Relaxed point defects in AgCuCdGeSe4 (I-4)

Each is one defect in a periodic cell, named by the atoms that it adds and removes. Nearby atoms may have rearranged, and its site needn't be the most stable one. Unless it was free, the lattice is the bulk crystal's, which may come from another functional.

One Se vacancy (Ag6Cd6Cu6Ge6Se23, charge +2), relaxed in r2SCAN:
47
Lattice="2.9434 -8.8303 -5.6965 2.9434 8.8303 -5.6965 8.8303 -2.9434 5.6965" pbc="T T T"
Cd 5.938 -2.997 -8.576
Ge 8.82 -0.013 -8.557
Se 4.373 -4.604 -7.106
Se 7.459 -1.349 -7.094
Se 4.373 1.278 -7.093
Cu 5.617 -0.402 -6.059
Cu 5.776 -5.84 -5.65
Ag 3.003 -2.861 -5.695
Cu 5.807 5.886 -5.662
Ag 8.825 -2.941 -5.524
Se 4.598 -7.406 -4.292
Se 7.106 -4.403 -4.268
Se 13.092 -4.433 -4.313
Se 10.631 -1.54 -4.305
Se 4.657 4.328 -4.321
Se 4.628 -1.412 -4.225
Cd 2.943 -5.862 -2.863
Cd 8.838 -5.936 -2.85
Ge 11.841 -3.022 -2.853
Ge 5.954 2.852 -2.877
Ge 5.881 -2.916 -2.835
Cd 2.899 0.082 -2.787
Cd 8.77 5.894 -2.824
Cd 9.266 -0.398 -2.398
Se 10.338 -10.089 -1.421
Se 7.356 -7.648 -1.377
Se 10.315 -4.191 -1.414
Se 4.392 -4.146 -1.378
Se 1.445 -1.686 -1.404
Se 4.353 1.806 -1.377
Se 10.286 1.788 -1.394
Se 7.247 4.26 -1.363
Se 7.244 -1.636 -1.3
Ag 6.212 -5.633 -0.377
Cu 8.913 -8.833 0.011
Cu 8.816 -2.918 -0.018
Ag 5.755 0.127 -0.009
Ag 11.741 0.064 -0.031
Cu 8.743 3.034 -0.006
Se 10.121 -7.292 1.366
Se 7.569 -4.401 1.428
Se 4.178 -1.435 1.38
Se 10.087 -1.42 1.374
Se 7.572 1.442 1.36
Ge 8.846 -5.88 2.816
Ge 8.817 0.005 2.821
Ag 8.828 -2.94 5.662

One Se vacancy (Ag6Cd6Cu6Ge6Se23, charge -2), relaxed in r2SCAN:
47
Lattice="2.9434 -8.8303 -5.6965 2.9434 8.8303 -5.6965 8.8303 -2.9434 5.6965" pbc="T T T"
Cd 5.841 -2.959 -8.279
Se 4.156 1.427 -7.227
Se 7.463 -1.173 -7.023
Se 4.222 -4.608 -6.927
Cu 5.566 -0.13 -6.267
Cu 5.918 -5.799 -5.753
Ag 8.757 -3.05 -5.677
Ag 3.014 8.746 -5.681
Ag 3.02 -2.598 -5.594
Cu 5.796 5.812 -5.583
Se 10.541 -1.532 -4.417
Se 4.779 -1.198 -4.357
Se 4.678 -7.378 -4.342
Se 13.074 -4.427 -4.24
Se 7.051 -4.345 -4.25
Se 4.491 4.46 -4.079
Ge 6.033 2.723 -3.118
Cd 8.775 -5.852 -2.984
Ge 5.926 -8.854 -2.918
Cd 3.002 -5.907 -2.867
Ge 11.726 -2.982 -2.915
Cd 3.042 0.115 -2.888
Cd 8.778 5.82 -2.831
Ge 5.606 -2.98 -2.668
Cd 9.255 -0.282 -2.509
Se 7.511 -7.698 -1.488
Se 10.24 -4.168 -1.472
Se 10.373 -10.183 -1.419
Se 1.592 -1.682 -1.434
Se 7.333 -1.578 -1.417
Se 4.449 1.779 -1.414
Se 10.339 1.829 -1.442
Se 7.266 4.193 -1.437
Se 4.128 -4.768 -0.869
Ag 6.188 -6.004 -0.181
Cu 9.006 -8.864 0.043
Cu 8.755 -2.876 -0.033
Ag 5.837 0.072 -0.048
Cu 8.755 3.031 -0.001
Ag 11.702 0.176 0.121
Se 10.214 -7.259 1.336
Se 4.227 -1.49 1.336
Se 7.592 -4.444 1.372
Se 10.068 -1.425 1.414
Se 7.586 1.442 1.379
Ge 8.943 -5.837 2.806
Ge 8.825 0.011 2.871

One Se vacancy (Ag6Cd6Cu6Ge6Se23, charge +1, atomic moments summing to 0.8 μB), relaxed in r2SCAN:
47
Lattice="2.9434 -8.8303 -5.6965 2.9434 8.8303 -5.6965 8.8303 -2.9434 5.6965" pbc="T T T"
Cd 5.961 -3.018 -8.576
Ge 8.813 -0.009 -8.557
Se 4.355 -4.6 -7.098
Se 7.462 -1.335 -7.082
Se 4.346 1.287 -7.08
Cu 5.616 -0.389 -6.064
Cu 5.794 -5.851 -5.675
Ag 2.99 -2.852 -5.688
Cu 5.805 5.895 -5.652
Ag 8.842 -2.975 -5.548
Se 4.594 -7.391 -4.28
Se 7.1 -4.4 -4.277
Se 13.086 -4.43 -4.29
Se 10.61 -1.532 -4.299
Se 4.668 4.326 -4.304
Se 4.627 -1.408 -4.228
Ge 6.061 2.722 -3.002
Cd 8.83 -5.927 -2.86
Ge 11.832 -3.01 -2.852
Cd 2.936 -5.868 -2.844
Ge 5.878 -2.919 -2.841
Cd 2.921 0.111 -2.761
Cd 8.747 5.871 -2.796
Cd 9.258 -0.375 -2.396
Se 10.333 -10.1 -1.418
Se 7.358 -7.644 -1.383
Se 10.306 -4.187 -1.417
Se 4.389 -4.142 -1.373
Se 1.452 -1.679 -1.415
Se 4.391 1.816 -1.4
Se 10.283 1.798 -1.39
Se 7.235 4.225 -1.398
Se 7.243 -1.631 -1.307
Ag 6.212 -5.633 -0.378
Cu 8.911 -8.837 0.014
Cu 8.816 -2.907 -0.018
Ag 5.747 0.13 0
Ag 11.733 0.088 -0.004
Cu 8.732 3.046 -0.001
Se 10.114 -7.295 1.377
Se 7.567 -4.394 1.428
Se 4.177 -1.435 1.391
Se 10.081 -1.416 1.388
Se 7.57 1.445 1.358
Ge 8.843 -5.87 2.819
Ge 8.808 0.011 2.831
Ag 8.835 -2.948 5.672

One Ge vacancy (Ag6Cd6Cu6Ge5Se24, charge -4), relaxed in r2SCAN:
47
Lattice="2.9434 -8.8303 -5.6965 2.9434 8.8303 -5.6965 8.8303 -2.9434 5.6965" pbc="T T T"
Ag 5.881 0.003 -11.353
Cd 6.047 -3.067 -8.738
Ge 8.841 -0.031 -8.527
Cd 5.869 2.935 -8.367
Se 4.396 -4.633 -7.114
Se 7.398 -1.298 -7.113
Se 4.373 1.212 -6.957
Ag 8.968 -3.043 -5.832
Cu 5.896 -5.994 -5.724
Ag 2.961 -2.947 -5.71
Cu 5.72 5.93 -5.666
Cu 6.019 -0.013 -5.636
Ag 8.728 2.824 -5.581
Ag 3.007 3.122 -5.607
Se 7.112 -4.375 -4.361
Se 4.627 -1.506 -4.284
Se 10.529 -1.524 -4.293
Se 4.783 4.326 -4.257
Se 4.589 -7.363 -4.204
Se 13.047 -4.418 -4.246
Se 7.029 1.526 -4.21
Cd 8.832 -5.888 -2.98
Cd 8.729 0.068 -3.046
Ge 11.745 2.955 -2.86
Ge 5.88 -2.964 -2.835
Ge 11.813 -2.933 -2.825
Cd 3.059 0.147 -2.719
Cd 8.705 5.764 -2.68
Se 1.43 -1.617 -1.478
Se 4.476 1.816 -1.462
Se 7.27 4.049 -1.5
Se 10.323 -10.097 -1.427
Se 7.359 -7.537 -1.423
Se 10.302 -4.213 -1.429
Se 7.317 -1.668 -1.401
Se 10.308 1.687 -1.446
Se 4.427 -4.144 -1.311
Ag 5.745 0.095 -0.087
Cu 8.806 3.046 -0.065
Cu 8.834 -8.829 -0.003
Cu 8.813 -2.921 -0.014
Se 7.6 1.437 1.318
Se 10.117 -7.359 1.435
Se 7.563 -4.443 1.367
Se 4.203 -1.447 1.409
Se 10.097 -1.422 1.375
Ge 8.833 0.014 2.822

One Ge vacancy (Ag6Cd6Cu6Ge5Se24, charge -2), relaxed in r2SCAN:
47
Lattice="2.9434 -8.8303 -5.6965 2.9434 8.8303 -5.6965 8.8303 -2.9434 5.6965" pbc="T T T"
Ag 5.884 -0.008 -11.36
Cd 6.024 -3.054 -8.642
Ge 8.844 -0.014 -8.506
Cd 5.869 2.948 -8.401
Se 4.421 -4.666 -7.083
Se 7.44 -1.31 -7.051
Se 4.348 1.221 -7.006
Ag 9.05 -3.087 -5.827
Cu 5.944 -6.059 -5.744
Ag 2.957 -2.967 -5.715
Cu 5.976 -0.012 -5.681
Cu 11.776 -0.021 -5.687
Ag 8.742 2.838 -5.606
Ag 2.967 3.079 -5.624
Cu 5.791 5.902 -5.649
Se 7.131 -4.372 -4.378
Se 4.616 -1.507 -4.294
Se 10.498 -1.507 -4.267
Se 7.022 1.52 -4.278
Se 4.719 4.347 -4.295
Se 4.6 -7.376 -4.209
Se 13.055 -4.411 -4.232
Cd 8.824 -5.888 -2.958
Cd 8.703 0.09 -2.985
Ge 5.89 -2.95 -2.863
Ge 11.774 -2.944 -2.822
Ge 11.75 2.964 -2.849
Cd 3.047 0.119 -2.715
Cd 8.751 5.806 -2.698
Se 4.505 1.875 -1.586
Se 7.321 4.038 -1.556
Se 10.341 -10.085 -1.397
Se 7.361 -7.54 -1.389
Se 10.29 -4.215 -1.407
Se 1.447 -1.65 -1.423
Se 7.282 -1.635 -1.387
Se 10.29 1.703 -1.407
Se 4.46 -4.148 -1.345
Ag 5.667 0.142 -0.126
Cu 8.788 -2.909 -0.028
Cu 8.805 3.059 -0.045
Se 7.585 1.428 1.324
Se 10.095 -7.35 1.443
Se 7.566 -4.437 1.382
Se 4.214 -1.424 1.422
Se 10.087 -1.446 1.388
Ge 8.834 0.005 2.825

One Ge vacancy (Ag6Cd6Cu6Ge5Se24, charge -3, atomic moments summing to 0.8 μB), relaxed in r2SCAN:
47
Lattice="2.9434 -8.8303 -5.6965 2.9434 8.8303 -5.6965 8.8303 -2.9434 5.6965" pbc="T T T"
Ag 5.885 -0.004 -11.354
Cd 6.035 -3.066 -8.672
Ge 8.844 -0.027 -8.513
Cd 5.868 2.943 -8.383
Se 4.401 -4.649 -7.096
Se 7.429 -1.313 -7.071
Se 4.356 1.212 -6.99
Ag 9.03 -3.08 -5.815
Cu 5.913 -6.04 -5.734
Ag 2.953 -2.95 -5.717
Cu 5.991 -0.018 -5.668
Cu 11.776 -0.017 -5.688
Cu 5.775 5.913 -5.653
Ag 8.745 2.836 -5.599
Ag 2.984 3.083 -5.614
Se 7.118 -4.376 -4.375
Se 4.617 -1.503 -4.286
Se 10.506 -1.509 -4.268
Se 7.026 1.526 -4.262
Se 4.743 4.34 -4.284
Se 4.594 -7.374 -4.2
Se 13.053 -4.419 -4.238
Cd 8.826 -5.886 -2.969
Cd 8.707 0.094 -3.003
Ge 5.89 -2.953 -2.857
Ge 11.748 2.958 -2.852
Ge 11.791 -2.942 -2.83
Cd 3.05 0.132 -2.708
Cd 8.737 5.79 -2.685
Se 4.489 1.855 -1.534
Se 7.297 4.043 -1.548
Se 10.337 -10.088 -1.411
Se 7.364 -7.543 -1.407
Se 10.292 -4.209 -1.42
Se 1.441 -1.64 -1.443
Se 7.296 -1.645 -1.395
Se 10.302 1.694 -1.419
Se 4.453 -4.145 -1.334
Ag 5.699 0.13 -0.113
Cu 8.803 3.059 -0.061
Cu 8.795 -2.911 -0.024
Se 7.591 1.436 1.316
Se 10.103 -7.353 1.439
Se 7.566 -4.44 1.377
Se 4.216 -1.433 1.417
Se 10.087 -1.437 1.385
Ge 8.832 0.014 2.821

One Ge vacancy (Ag6Cd6Cu6Ge5Se24, charge -1, atomic moments summing to 0.7 μB), relaxed in r2SCAN:
47
Lattice="2.9434 -8.8303 -5.6965 2.9434 8.8303 -5.6965 8.8303 -2.9434 5.6965" pbc="T T T"
Ag 5.875 -0.003 -11.371
Cd 6.004 -3.022 -8.637
Ge 8.849 0.003 -8.511
Cd 5.874 2.942 -8.431
Se 4.406 -4.645 -7.103
Se 7.454 -1.303 -7.05
Se 4.363 1.225 -7.014
Ag 9.047 -3.086 -5.816
Cu 5.919 -6.001 -5.748
Ag 2.951 -2.962 -5.711
Cu 5.977 -0.021 -5.668
Cu 11.778 -0.021 -5.691
Ag 8.749 2.831 -5.608
Ag 2.955 3.062 -5.629
Cu 5.809 5.904 -5.633
Se 7.142 -4.365 -4.369
Se 4.618 -1.517 -4.289
Se 10.508 -1.509 -4.273
Se 7.031 1.505 -4.256
Se 4.698 4.354 -4.29
Se 4.615 -7.377 -4.241
Se 13.048 -4.399 -4.246
Cd 8.728 0.07 -2.978
Cd 8.833 -5.883 -2.943
Ge 5.89 -2.955 -2.851
Ge 11.773 -2.944 -2.816
Ge 11.756 2.954 -2.848
Cd 3.029 0.098 -2.73
Cd 8.757 5.809 -2.696
Se 4.485 1.847 -1.561
Se 7.299 4.044 -1.576
Se 10.34 -10.077 -1.404
Se 7.364 -7.538 -1.384
Se 10.295 -4.211 -1.399
Se 1.448 -1.666 -1.4
Se 7.292 -1.646 -1.387
Se 10.288 1.71 -1.398
Se 4.453 -4.17 -1.336
Ag 5.702 0.114 -0.133
Cu 8.795 3.072 -0.065
Cu 8.781 -2.92 -0.019
Se 7.582 1.438 1.316
Se 10.094 -7.351 1.436
Se 7.558 -4.443 1.396
Se 10.086 -1.454 1.39
Se 4.223 -1.412 1.418
Ge 8.829 0.008 2.815

One interstitial Se atom (Ag6Cd6Cu6Ge6Se25, charge -2), loosely relaxed in r2SCAN:
49
Lattice="2.9434 -8.8303 -5.6965 2.9434 8.8303 -5.6965 8.8303 -2.9434 5.6965" pbc="T T T"
Ge 8.94 -0.182 -8.467
Cd 6.343 -3.792 -7.63
Se 4.469 1.424 -7.288
Se 7.304 -1.285 -7.107
Ag 3.266 -2.762 -6.286
Se 3.936 -5.231 -6.014
Ag 8.976 -2.876 -5.878
Cu 5.795 0.066 -5.784
Cu 5.823 5.808 -5.785
Ag 3.106 -8.542 -5.674
Cu 6.187 -5.765 -5.687
Ag 2.973 2.881 -5.682
Se 12.834 -3.926 -4.661
Se 4.574 -1.442 -4.353
Se 7.194 1.448 -4.383
Se 10.41 -1.288 -4.304
Se 4.686 4.31 -4.285
Se 4.979 -7.49 -4.221
Se 7.315 -4.256 -4.245
Cd 3 -5.824 -3.337
Se 12.939 -6.51 -3.247
Ge 11.742 -2.751 -2.977
Ge 5.847 -2.894 -2.916
Cd 2.753 -0.043 -2.945
Ge 5.969 2.873 -2.95
Ge 11.677 2.947 -2.859
Cd 8.883 -5.907 -2.792
Cd 8.788 0.077 -2.745
Cd 8.819 5.804 -2.743
Se 4.373 -4.214 -1.564
Se 4.359 1.694 -1.572
Se 10.25 -10.081 -1.459
Se 10.324 -4.028 -1.465
Se 7.354 -7.603 -1.355
Se 1.35 -1.677 -1.371
Se 7.23 -1.654 -1.398
Se 7.345 4.047 -1.375
Se 10.302 1.72 -1.312
Ag 5.86 -5.831 -0.132
Ag 5.552 -0.117 -0.107
Cu 8.926 -8.766 0.038
Cu 8.745 -2.891 -0.011
Cu 8.762 2.784 0.27
Se 10.055 -7.042 1.286
Se 7.188 1.289 1.309
Se 7.497 -4.426 1.377
Se 4.176 -1.681 1.433
Se 9.999 -1.399 1.381
Ge 8.879 0.206 2.934

One interstitial Se atom (Ag6Cd6Cu6Ge6Se25, charge -1, atomic moments summing to 0.7 μB), loosely relaxed in r2SCAN:
49
Lattice="2.9434 -8.8303 -5.6965 2.9434 8.8303 -5.6965 8.8303 -2.9434 5.6965" pbc="T T T"
Ge 8.886 -0.099 -8.5
Cd 6.421 -3.693 -7.743
Se 4.428 1.348 -7.222
Se 7.335 -1.243 -7.075
Se 4.025 -5.248 -6.276
Ag 3.186 -2.798 -6.159
Ag 8.992 -2.879 -5.9
Ag 3.07 -8.554 -5.769
Cu 6.248 -5.732 -5.758
Cu 5.822 5.834 -5.758
Cu 5.802 0.058 -5.738
Ag 2.963 2.912 -5.706
Se 12.91 -4.02 -4.576
Se 7.228 1.429 -4.373
Se 4.893 -7.397 -4.287
Se 7.297 -4.231 -4.284
Se 4.566 -1.454 -4.346
Se 10.442 -1.329 -4.308
Se 4.697 4.287 -4.284
Se 12.896 -6.301 -3.11
Cd 2.982 -5.871 -3.136
Ge 5.834 -2.907 -2.904
Ge 11.696 -2.797 -2.923
Cd 2.753 -0.042 -2.942
Ge 5.985 2.834 -2.942
Ge 11.717 2.915 -2.856
Cd 8.818 -5.902 -2.835
Cd 8.787 5.787 -2.799
Cd 8.804 0.028 -2.748
Se 4.387 1.661 -1.582
Se 10.202 -10.106 -1.497
Se 4.386 -4.209 -1.5
Se 7.351 -7.594 -1.367
Se 10.261 -4.055 -1.441
Se 1.361 -1.691 -1.371
Se 7.229 -1.669 -1.398
Se 7.349 4.039 -1.381
Se 10.304 1.712 -1.323
Ag 5.882 -5.834 -0.104
Ag 5.58 -0.12 -0.103
Cu 8.918 -8.77 0.021
Cu 8.735 -2.875 0.019
Cu 8.81 2.841 0.295
Se 10.122 -7.145 1.314
Se 7.211 1.329 1.254
Se 7.537 -4.452 1.389
Se 4.143 -1.62 1.434
Se 10.001 -1.363 1.384
Ge 8.804 0.186 2.877

One interstitial Ag atom (Ag7Cd6Cu6Ge6Se24, charge +1), relaxed in r2SCAN:
49
Lattice="2.9434 -8.8303 -5.6965 2.9434 8.8303 -5.6965 8.8303 -2.9434 5.6965" pbc="T T T"
Cd 5.896 -2.951 -8.55
Ge 8.724 0.007 -8.534
Se 4.43 -4.606 -7.053
Se 7.333 -1.254 -7.073
Se 4.376 1.272 -7.117
Cu 5.847 5.78 -5.823
Cu 5.899 -5.886 -5.693
Ag 2.947 -2.947 -5.672
Cu 5.841 0.018 -5.719
Ag 2.956 2.969 -5.712
Ag 8.801 -2.889 -5.647
Ag 8.717 3.099 -5.458
Ag 3.048 8.628 -5.503
Se 4.614 -7.36 -4.317
Se 7.149 -4.393 -4.303
Se 12.978 -4.445 -4.285
Se 4.646 -1.509 -4.314
Se 10.552 -1.485 -4.342
Se 7.104 1.467 -4.289
Se 4.631 4.391 -4.311
Ag 8.816 -8.839 -2.945
Cd 2.895 -5.869 -2.89
Ge 5.897 -2.944 -2.862
Ge 11.769 -2.931 -2.869
Cd 2.978 -0.01 -2.867
Cd 8.846 -0.025 -2.887
Ge 5.868 2.938 -2.86
Cd 8.836 -5.807 -2.814
Cd 8.836 5.81 -2.83
Se 4.463 -4.235 -1.448
Se 10.358 -4.174 -1.378
Se 1.453 -1.702 -1.444
Se 7.34 -1.688 -1.408
Se 4.432 1.696 -1.398
Se 10.329 1.682 -1.437
Se 7.26 4.234 -1.387
Se 10.499 -10.164 -1.312
Se 7.163 -7.481 -1.305
Cu 8.824 -8.828 -0.138
Ag 5.892 0.003 -0.06
Cu 8.849 3.016 -0.15
Cu 8.855 -2.905 -0.034
Se 10.051 -7.337 1.343
Se 7.627 -4.396 1.392
Se 4.08 -1.496 1.377
Se 10.136 -1.451 1.374
Se 7.688 1.476 1.395
Ge 8.831 -5.902 2.817
Ge 8.961 -0.011 2.863

One interstitial Cd atom (Ag6Cd7Cu6Ge6Se24, charge +2), relaxed in r2SCAN:
49
Lattice="2.9434 -8.8303 -5.6965 2.9434 8.8303 -5.6965 8.8303 -2.9434 5.6965" pbc="T T T"
Cd 5.888 2.983 -8.483
Se 4.245 -4.755 -7.118
Se 7.498 -1.179 -7.086
Se 4.409 1.201 -7.118
Cu 5.827 -5.886 -5.736
Ag 8.807 -2.993 -5.696
Cu 5.901 -0.027 -5.723
Ag 3.006 -8.74 -5.642
Cu 11.722 0.023 -5.605
Ag 8.75 2.989 -5.644
Se 12.995 -4.406 -4.376
Se 4.637 4.274 -4.416
Se 7.077 -4.399 -4.329
Se 4.64 -1.533 -4.346
Se 10.489 -1.547 -4.296
Se 7.12 1.462 -4.296
Se 4.677 -7.348 -4.217
Cd 3.972 6.915 -3.838
Cd 8.824 -5.806 -2.899
Ge 5.858 -2.96 -2.859
Cd 8.754 -0.098 -2.875
Cd 2.974 -0.043 -2.929
Ge 11.759 2.915 -2.862
Ge 11.739 -2.963 -2.826
Ge 5.859 2.851 -2.816
Cd 8.746 5.743 -2.825
Ge 6.041 -8.673 -2.712
Se 10.328 -4.219 -1.385
Se 4.411 -4.143 -1.354
Se 1.402 -1.653 -1.419
Se 7.29 -1.73 -1.385
Se 10.308 1.609 -1.44
Se 4.356 1.663 -1.412
Se 10.136 -10.223 -1.283
Se 7.431 -7.418 -1.286
Se 7.274 4.091 -1.341
Ag 11.664 -0.201 -0.06
Ag 5.833 -0.018 -0.072
Ag 11.777 -5.906 -0.015
Cu 8.779 -3.004 -0.036
Cu 2.908 -2.823 0.014
Cu 8.793 2.766 0.01
Se 10.102 -7.336 1.421
Se 7.561 -4.469 1.414
Se 9.967 -1.526 1.437
Se 4.21 -1.403 1.481
Se 7.496 1.325 1.456
Cd 10.711 1.741 1.782
Ge 8.624 -0.204 2.974

One interstitial Cd atom (Ag6Cd7Cu6Ge6Se24, charge +1, atomic moments summing to 0.7 μB), relaxed in r2SCAN:
49
Lattice="2.9434 -8.8303 -5.6965 2.9434 8.8303 -5.6965 8.8303 -2.9434 5.6965" pbc="T T T"
Cd 5.869 2.957 -8.489
Se 4.234 -4.77 -7.108
Se 7.496 -1.18 -7.102
Se 4.39 1.216 -7.095
Ag 2.994 -8.77 -5.664
Cu 5.837 -5.891 -5.743
Ag 8.806 -2.984 -5.697
Cu 5.901 -0.033 -5.73
Cu 11.723 0.035 -5.621
Ag 8.756 2.983 -5.648
Se 4.642 -1.535 -4.351
Se 4.661 4.269 -4.361
Se 7.078 -4.397 -4.332
Se 13.004 -4.396 -4.31
Se 10.44 -1.484 -4.305
Se 7.167 1.416 -4.303
Se 4.67 -7.355 -4.234
Cd 3.948 6.883 -3.852
Cd 8.842 -5.791 -2.903
Ge 5.852 -2.964 -2.858
Ge 11.708 -2.918 -2.851
Cd 8.752 -0.096 -2.86
Cd 2.974 -0.038 -2.929
Ge 11.745 2.902 -2.878
Ge 5.911 2.822 -2.827
Cd 8.718 5.722 -2.806
Ge 6.032 -8.681 -2.727
Se 1.41 -1.662 -1.453
Se 10.308 1.606 -1.45
Se 4.398 -4.158 -1.364
Se 10.314 -4.195 -1.376
Se 7.277 -1.735 -1.377
Se 4.368 1.653 -1.412
Se 10.126 -10.235 -1.285
Se 7.432 -7.412 -1.317
Se 7.285 4.071 -1.299
Ag 5.834 -0.015 -0.06
Ag 11.781 -5.892 -0.042
Cu 8.775 -2.991 -0.028
Cu 2.893 -2.843 0.012
Ag 11.686 -0.162 -0.033
Cu 8.836 2.784 0.039
Se 10.115 -7.334 1.401
Se 7.545 -4.457 1.415
Se 9.968 -1.52 1.44
Se 4.209 -1.415 1.478
Se 7.5 1.334 1.454
Cd 10.749 1.777 1.803
Ge 8.617 -0.206 2.968

One interstitial Ge atom (Ag6Cd6Cu6Ge7Se24, charge +2), loosely relaxed in r2SCAN:
49
Lattice="2.9434 -8.8303 -5.6965 2.9434 8.8303 -5.6965 8.8303 -2.9434 5.6965" pbc="T T T"
Cd 5.925 -2.925 -8.531
Ge 8.818 0.042 -8.508
Cd 5.875 2.92 -8.502
Se 7.396 -1.232 -7.082
Se 4.358 1.245 -7.053
Se 4.405 -4.521 -6.969
Cu 5.901 0.031 -5.723
Ag 2.978 3.017 -5.746
Cu 5.836 -5.845 -5.624
Ag 2.897 -2.851 -5.592
Ag 8.79 -2.885 -5.643
Ag 14.638 -2.941 -5.592
Se 4.616 -7.388 -4.277
Se 7.159 -4.399 -4.273
Se 4.697 -1.491 -4.312
Se 10.558 -1.518 -4.32
Se 7.13 1.53 -4.325
Se 4.649 4.425 -4.304
Se 12.981 -4.439 -4.246
Cd 8.973 0.148 -3.002
Ge 5.836 -3.008 -2.87
Cd 2.948 -0.122 -2.862
Ge 5.853 2.938 -2.876
Cd 8.812 -5.936 -2.836
Ge 11.769 -2.949 -2.823
Cd 8.693 5.713 -2.67
Se 7.384 -1.603 -1.561
Se 4.278 1.769 -1.493
Se 10.327 -10.079 -1.361
Se 7.337 -7.57 -1.352
Se 4.422 -4.178 -1.361
Se 10.296 -4.213 -1.401
Se 10.336 1.745 -1.391
Se 1.417 -1.635 -1.333
Se 7.208 4.116 -1.268
Ag 5.668 0.06 -0.26
Cu 8.853 -8.814 0.026
Ag 5.899 -5.855 -0.009
Cu 2.946 -2.891 0.001
Cu 8.868 -2.889 -0.045
Cu 8.809 2.913 0.026
Ge 7.245 -1.487 1.159
Se 10.097 -7.333 1.436
Se 7.583 -4.452 1.434
Se 4.198 -1.428 1.45
Se 10.155 -1.381 1.439
Se 7.609 1.354 1.403
Ge 8.89 -5.879 2.891
Ge 8.932 0.056 3.004

One interstitial Ge atom (Ag6Cd6Cu6Ge7Se24, charge +1, atomic moments summing to 0.6 μB), loosely relaxed in r2SCAN:
49
Lattice="2.9434 -8.8303 -5.6965 2.9434 8.8303 -5.6965 8.8303 -2.9434 5.6965" pbc="T T T"
Ag 5.866 0.005 -11.333
Cd 5.871 -2.953 -8.526
Cd 5.888 2.916 -8.519
Se 4.332 -4.634 -7.111
Se 7.363 -1.229 -7.106
Se 4.373 1.243 -7.068
Cu 5.81 -5.844 -5.691
Ag 2.957 -2.943 -5.655
Ag 8.771 -2.848 -5.662
Cu 5.902 0.024 -5.71
Ag 3.022 3.001 -5.719
Cu 11.755 0.043 -5.646
Se 4.611 -7.358 -4.288
Se 7.121 -4.388 -4.32
Se 13.009 -4.391 -4.263
Se 4.671 -1.503 -4.327
Se 10.525 -1.506 -4.295
Se 7.129 1.531 -4.313
Se 4.663 4.437 -4.281
Ge 5.829 -3.002 -2.882
Cd 2.945 -0.13 -2.856
Cd 8.95 0.154 -2.948
Ge 5.84 2.929 -2.859
Ge 5.861 -8.766 -2.82
Cd 8.758 -5.885 -2.836
Ge 11.764 -2.944 -2.825
Cd 8.655 5.758 -2.61
Se 7.376 -1.624 -1.562
Se 4.309 1.722 -1.464
Se 4.423 -4.178 -1.369
Se 10.326 -4.24 -1.398
Se 10.353 1.722 -1.353
Se 10.284 -10.089 -1.303
Se 7.301 -7.535 -1.329
Se 1.461 -1.675 -1.308
Se 7.186 4.121 -1.257
Cu 8.891 -2.908 -0.077
Ag 5.844 0.183 -0.138
Cu 8.853 2.964 -0.001
Ag 5.901 -5.801 0.053
Cu 3.011 -2.882 0.06
Ge 7.209 -1.636 1.168
Se 10.137 -7.363 1.428
Se 10.223 -1.452 1.388
Se 7.565 1.529 1.406
Se 7.584 -4.41 1.499
Se 4.236 -1.381 1.471
Ge 8.787 -0.049 2.84
Ge 8.915 -5.907 2.891

Se in place of one Ag atom (Ag5Cd6Cu6Ge6Se25, charge +3), loosely relaxed in r2SCAN:
48
Lattice="2.9434 -8.8303 -5.6965 2.9434 8.8303 -5.6965 8.8303 -2.9434 5.6965" pbc="T T T"
Cd 5.967 -2.999 -8.574
Ge 8.868 -0.08 -8.53
Cd 5.781 2.969 -8.549
Se 4.382 -4.57 -7.089
Se 7.355 -1.247 -7.121
Se 4.4 1.218 -7.123
Cu 5.888 -5.859 -5.767
Ag 8.743 -2.991 -5.718
Cu 5.877 -0.018 -5.689
Ag 2.966 2.855 -5.66
Cu 11.641 0.064 -5.624
Ag 8.822 2.998 -5.612
Se 4.659 -7.356 -4.4
Se 12.989 -4.457 -4.353
Se 7.092 -4.429 -4.281
Se 4.618 -1.506 -4.309
Se 10.439 -1.53 -4.329
Se 7.141 1.478 -4.313
Se 4.658 4.342 -4.336
Ge 5.858 -2.946 -2.853
Ge 11.731 -2.905 -2.867
Cd 3.018 0.068 -2.881
Ge 5.911 2.923 -2.867
Cd 8.814 -5.847 -2.812
Cd 8.779 -0.022 -2.836
Ge 11.693 2.911 -2.838
Cd 8.808 5.848 -2.809
Se 7.269 -7.534 -1.408
Se 4.413 -4.242 -1.433
Se 10.347 -4.184 -1.406
Se 7.305 -1.724 -1.386
Se 10.347 1.615 -1.372
Se 4.482 1.697 -1.387
Se 7.303 4.188 -1.384
Se 10.224 -9.937 -1.349
Se 1.568 -1.759 -1.315
Se 0.127 -0.011 -0.095
Ag 11.765 -5.86 0.012
Cu 8.834 -2.94 -0.03
Ag 5.984 0.058 -0.009
Cu 8.82 2.901 -0.048
Cu 3.068 -2.984 0.075
Se 10.052 -7.275 1.385
Se 7.603 -4.4 1.43
Se 10.059 -1.465 1.427
Se 4.291 -1.415 1.386
Se 7.594 1.5 1.44
Ge 8.878 0.044 2.848
